Relaxed surfaces of LaWBO6 (P21)

Miller indices refer to the conventional cell with roughly a = 6.1 Å, b = 4.1 Å, c = 9.6 Å, beta = 99.8°. A slab's termination, or an adsorbate's site, needn't be the most stable one. Unless it was free, the lattice is the bulk crystal's, which may come from another functional.

A (100) slab (4 B, 4 La, 24 O and 4 W atoms), relaxed in r2SCAN+rVV10:
36
Lattice="4.0832 0 0 0 9.4333 0 0 0 26.7222" pbc="T T F"
O 3.844 0.407 7.722
O 3.628 7.43 7.747
B 3.238 8.745 8.207
O 3.735 4.236 8.584
W 4.062 5.97 8.82
O 1.746 6.019 8.864
O 2.373 8.877 9.274
La 3.732 1.776 9.474
O 1.702 2.584 10.483
O 3.853 6.571 10.486
La 1.9 7.735 11.267
O 3.967 0.184 11.405
O 3.781 3.467 11.886
W 2.007 3.629 12.002
O 1.74 5.358 11.954
B 0.263 0.4 12.662
O 1.584 0.118 12.996
O 3.736 7.514 13.092
O 1.695 2.958 13.63
O 3.625 0.921 13.726
B 2.304 0.639 14.06
W 4.048 6.843 14.72
O 3.782 5.114 14.768
O 1.74 7.004 14.836
O 1.926 0.855 15.317
La 3.942 2.737 15.456
O 1.812 3.9 16.236
O 3.744 7.888 16.239
La 1.69 8.696 17.248
O 0.331 1.595 17.448
W 2.02 4.502 17.902
O 3.787 4.453 17.859
O 1.693 6.236 18.138
B 1.197 1.727 18.515
O 1.802 0.631 19.001
O 1.587 3.042 18.975

A (100) slab (4 B, 4 La, 24 O and 4 W atoms), relaxed in r2SCAN+rVV10 with the first 14 atoms held:
36
Lattice="4.0832 0 0 0 9.4333 0 0 0 26.7509" pbc="T T F"
B 2.376 9.049 11.106
W 0.252 5.785 11.665
O 2.024 5.925 11.699
O 4.016 4.083 12.012
O 1.96 9.294 12.34
La 4.075 1.717 12.53
O 4.03 6.984 13.01
O 1.988 2.449 13.741
La 2.034 7.716 14.221
O 4.002 0.139 14.41
O 1.975 5.35 14.739
O 4.065 3.509 15.052
W 2.294 3.648 15.085
B 0.334 0.385 15.645
O 2.012 1.426 8.142
O 1.955 4.434 8.517
O 4.011 8.178 8.501
La 2.056 6.62 8.594
W 2.266 2.721 9.245
O 4.039 2.819 9.363
B 0.303 8.716 9.659
O 4.016 6.115 9.922
O 1.623 8.474 10.078
O 3.671 9.325 10.692
O 1.956 2.16 10.974
O 3.997 7.273 15.777
O 1.63 0.109 16.058
O 3.664 0.96 16.672
O 1.974 3.319 16.829
B 2.344 0.717 17.092
O 1.998 6.614 17.388
W 0.224 6.712 17.506
O 1.97 1.255 18.25
La 0.014 2.814 18.157
O 3.997 5 18.234
O 4.053 8.007 18.609

A (100) slab (6 B, 6 La, 36 O and 6 W atoms), relaxed in r2SCAN+rVV10 with the first 24 atoms held:
54
Lattice="4.0832 0 0 0 9.4333 0 0 0 32.6433" pbc="T T F"
B 0.334 0.385 12.67
O 4.006 7.332 12.913
O 1.666 0.134 12.981
O 3.708 0.905 13.741
O 1.965 3.139 13.809
B 2.376 0.654 14.052
W 0.252 6.824 14.612
O 2.024 6.963 14.645
O 4.016 5.121 14.958
O 1.96 0.899 15.287
La 4.075 2.756 15.476
O 4.03 8.023 15.956
O 1.988 3.487 16.687
La 2.034 8.755 17.167
O 4.002 1.178 17.357
O 1.975 6.389 17.685
O 4.065 4.547 17.998
W 2.294 4.686 18.032
B 0.334 1.423 18.591
O 4.006 8.371 18.834
O 1.666 1.172 18.902
O 3.708 1.943 19.662
O 1.965 4.178 19.73
B 2.376 1.692 19.973
O 3.991 0.402 7.743
O 3.775 7.424 7.72
B 3.38 8.726 8.201
O 3.888 4.176 8.599
W 0.136 5.929 8.756
O 1.9 5.963 8.754
O 2.504 8.846 9.261
La 3.927 1.753 9.499
O 4.024 6.543 10.407
O 1.912 2.501 10.62
La 2.065 7.71 11.257
O 4.029 0.156 11.422
O 1.963 5.316 11.87
O 4.012 3.438 12.011
W 2.236 3.609 12.088
W 0.195 7.901 20.555
O 1.971 8.073 20.632
O 4.005 6.195 20.773
O 1.987 1.922 21.221
La 0.023 3.801 21.387
O 3.953 9.009 22.023
O 1.983 4.968 22.236
La 1.885 0.324 23.144
O 0.462 2.665 23.382
O 3.941 5.547 23.89
W 2.177 5.581 23.888
O 1.847 7.334 24.045
B 1.339 2.785 24.443
O 1.95 1.675 24.9
O 1.733 4.086 24.923
